Relaxed surfaces of NbPd7 (Cmmm)

Miller indices refer to the conventional cell with roughly a = 11.1 Å, b = 5.6 Å, c = 3.9 Å. A slab's termination, or an adsorbate's site, needn't be the most stable one. Unless it was free, the lattice is the bulk crystal's, which may come from another functional.

A (021) slab (5 Nb and 35 Pd atoms), relaxed in r2SCAN:
40
Lattice="7.3371 0 0 1.0585 7.2604 0 0 0 23.8819" pbc="T T F"
Pd 3.168 0.665 7.399
Pd 0.453 1.556 7.427
Pd 2.659 3.349 7.365
Pd 7.28 4.222 7.399
Pd 4.698 5.112 7.365
Pd 2.103 6.053 7.42
Pd 6.79 7.036 7.427
Nb 5.234 2.433 7.636
Nb 3.107 4.891 9.568
Pd 1.55 0.295 9.692
Pd 6.29 1.211 9.702
Pd 3.679 2.145 9.674
Pd 1.099 3.078 9.661
Pd 5.742 3.929 9.674
Pd 7.88 5.769 9.692
Pd 5.191 6.617 9.661
Nb 0 0 11.941
Pd 2.053 1.775 11.941
Pd 4.198 3.63 11.941
Pd 1.6 4.56 11.912
Pd 6.343 5.485 11.941
Pd 3.652 6.335 11.912
Pd 4.743 0.925 11.97
Pd 6.796 2.7 11.97
Pd 3.204 0.643 14.221
Pd 0.515 1.492 14.19
Pd 2.653 3.331 14.208
Pd 7.297 4.182 14.221
Pd 4.716 5.115 14.208
Pd 2.105 6.05 14.18
Pd 6.845 6.966 14.19
Nb 5.288 2.369 14.314
Nb 3.162 4.828 16.246
Pd 1.605 0.224 16.455
Pd 6.293 1.207 16.462
Pd 3.698 2.148 16.517
Pd 1.115 3.038 16.482
Pd 5.736 3.911 16.517
Pd 7.942 5.704 16.455
Pd 5.228 6.595 16.482

A (401) slab (5 Nb and 35 Pd atoms), relaxed in r2SCAN:
40
Lattice="5.5759 0 0 2.788 9.5835 0 0 0 23.9207" pbc="T T F"
Pd 5.576 0.022 7.442
Pd 1.415 2.324 7.411
Pd 4.16 2.324 7.411
Pd 2.788 4.762 7.408
Pd 5.576 4.83 7.441
Pd 4.213 7.242 7.415
Pd 6.939 7.242 7.415
Nb 2.788 0.026 7.701
Pd 2.788 6.339 9.641
Nb 5.576 6.325 9.642
Pd 2.788 1.547 9.697
Pd 5.576 1.586 9.749
Pd 1.376 3.985 9.702
Pd 4.2 3.985 9.702
Pd 4.187 8.725 9.695
Pd 6.965 8.725 9.695
Pd 4.201 5.568 11.9
Pd 6.951 5.568 11.9
Pd 5.576 7.955 11.924
Pd 1.375 0.801 12.02
Pd 4.201 0.801 12.02
Pd 2.788 3.185 11.96
Nb 5.576 3.185 11.96
Pd 2.788 7.998 11.997
Pd 1.376 2.385 14.219
Pd 4.2 2.385 14.219
Pd 2.788 4.823 14.224
Pd 5.576 4.784 14.172
Pd 4.177 7.228 14.226
Pd 6.975 7.228 14.226
Pd 2.788 0.031 14.279
Nb 5.576 0.044 14.279
Nb 2.788 6.343 16.219
Pd 5.576 1.539 16.48
Pd 2.788 1.607 16.513
Pd 1.415 4.046 16.51
Pd 4.16 4.046 16.51
Pd 5.576 6.347 16.478
Pd 4.151 8.711 16.505
Pd 7.001 8.711 16.505

A (100) slab (3 Nb and 21 Pd atoms), relaxed in r2SCAN with the first 8 atoms held:
24
Lattice="3.9065 0 0 0 5.5759 0 0 0 30.0693" pbc="T T F"
Pd 0 2.788 12.94
Pd 0 0 13.052
Pd 1.953 1.379 14.412
Pd 1.953 4.197 14.412
Nb 0 0 15.771
Pd 0 2.788 15.771
Pd 1.953 1.379 17.13
Pd 1.953 4.197 17.13
Pd 0 0 7.519
Pd 0 2.788 7.566
Pd 1.953 1.396 8.869
Pd 1.953 4.18 8.869
Pd 0 0 10.242
Nb 0 2.788 10.171
Pd 1.953 1.412 11.593
Pd 1.953 4.164 11.593
Pd 0 0 18.48
Pd 0 2.788 18.605
Pd 1.953 1.402 19.957
Pd 1.953 4.174 19.957
Nb 0 2.788 21.247
Pd 0 0 21.33
Pd 1.953 1.448 22.636
Pd 1.953 4.128 22.636

A (110) slab (6 Nb and 42 Pd atoms), relaxed in r2SCAN:
48
Lattice="7.3371 0 0 3.1772 6.6135 0 0 0 29.7276" pbc="T T F"
Pd 4.295 2.702 7.63
Pd 6.875 1.853 8.105
Pd 4.647 5.394 8.105
Pd 2.155 1.356 8.678
Pd 7.252 4.561 8.671
Pd 4.799 0.541 9.206
Pd 2.566 4.091 9.206
Nb 0.003 0.002 9.904
Nb 5.273 3.317 9.865
Pd 7.867 2.649 10.515
Pd 5.794 5.944 10.515
Pd 3.243 2.04 11.056
Pd 8.47 5.328 11.13
Pd 5.793 1.357 11.709
Pd 3.732 4.634 11.709
Pd 1.059 0.666 12.355
Pd 6.332 3.983 12.412
Pd 3.655 0.017 13.017
Pd 1.598 3.287 13.017
Pd 9.431 5.932 13.645
Pd 4.177 2.628 13.653
Pd 6.873 1.999 14.239
Pd 4.778 5.329 14.239
Nb 7.376 4.64 14.846
Nb 2.118 1.332 14.882
Pd 4.716 0.643 15.489
Pd 2.622 3.973 15.489
Pd 0.064 0.04 16.083
Pd 5.317 3.345 16.075
Pd 7.897 2.685 16.711
Pd 5.84 5.955 16.711
Pd 3.162 1.989 17.316
Pd 8.435 5.306 17.372
Pd 5.763 1.338 18.019
Pd 3.702 4.615 18.019
Pd 1.025 0.644 18.598
Pd 6.251 3.932 18.672
Pd 3.701 0.028 19.213
Pd 1.628 3.323 19.213
Nb 9.492 5.97 19.824
Nb 4.222 2.655 19.863
Pd 6.929 1.881 20.521
Pd 4.696 5.431 20.521
Pd 7.34 4.617 21.05
Pd 2.243 1.411 21.057
Pd 4.847 0.578 21.623
Pd 2.62 4.119 21.623
Pd 5.2 3.271 22.097

A (100) slab (6 Nb and 42 Pd atoms), relaxed in r2SCAN:
48
Lattice="5.5759 0 0 0 7.813 0 0 0 31.5418" pbc="T T F"
Pd 0 0 7.603
Pd 2.788 0 7.623
Pd 1.423 2.041 8.871
Pd 4.153 2.041 8.871
Pd 1.423 5.772 8.871
Pd 4.153 5.772 8.871
Pd 0 0 10.227
Nb 2.788 0 10.194
Nb 2.788 3.907 10.25
Pd 0 3.907 10.262
Pd 1.409 1.933 11.585
Pd 4.167 1.933 11.585
Pd 1.409 5.881 11.585
Pd 4.167 5.881 11.585
Pd 2.788 3.907 12.918
Pd 2.788 0 12.953
Pd 0 0 13.055
Pd 0 3.907 13.053
Pd 1.38 1.952 14.415
Pd 4.196 1.952 14.415
Pd 1.38 5.861 14.415
Pd 4.196 5.861 14.415
Nb 0 0 15.774
Pd 2.788 0 15.774
Nb 0 3.907 15.768
Pd 2.788 3.907 15.768
Pd 1.38 1.954 17.127
Pd 4.196 1.954 17.127
Pd 1.38 5.859 17.127
Pd 4.196 5.859 17.127
Pd 0 0 18.489
Pd 0 3.907 18.487
Pd 2.788 0 18.624
Pd 2.788 3.907 18.589
Pd 1.409 1.974 19.957
Pd 4.167 1.974 19.957
Pd 1.409 5.839 19.957
Pd 4.167 5.839 19.957
Pd 0 0 21.28
Nb 2.788 0 21.292
Pd 0 3.907 21.315
Nb 2.788 3.907 21.347
Pd 1.423 1.866 22.671
Pd 4.153 1.866 22.671
Pd 1.423 5.948 22.671
Pd 4.153 5.948 22.671
Pd 0 3.907 23.938
Pd 2.788 3.907 23.918
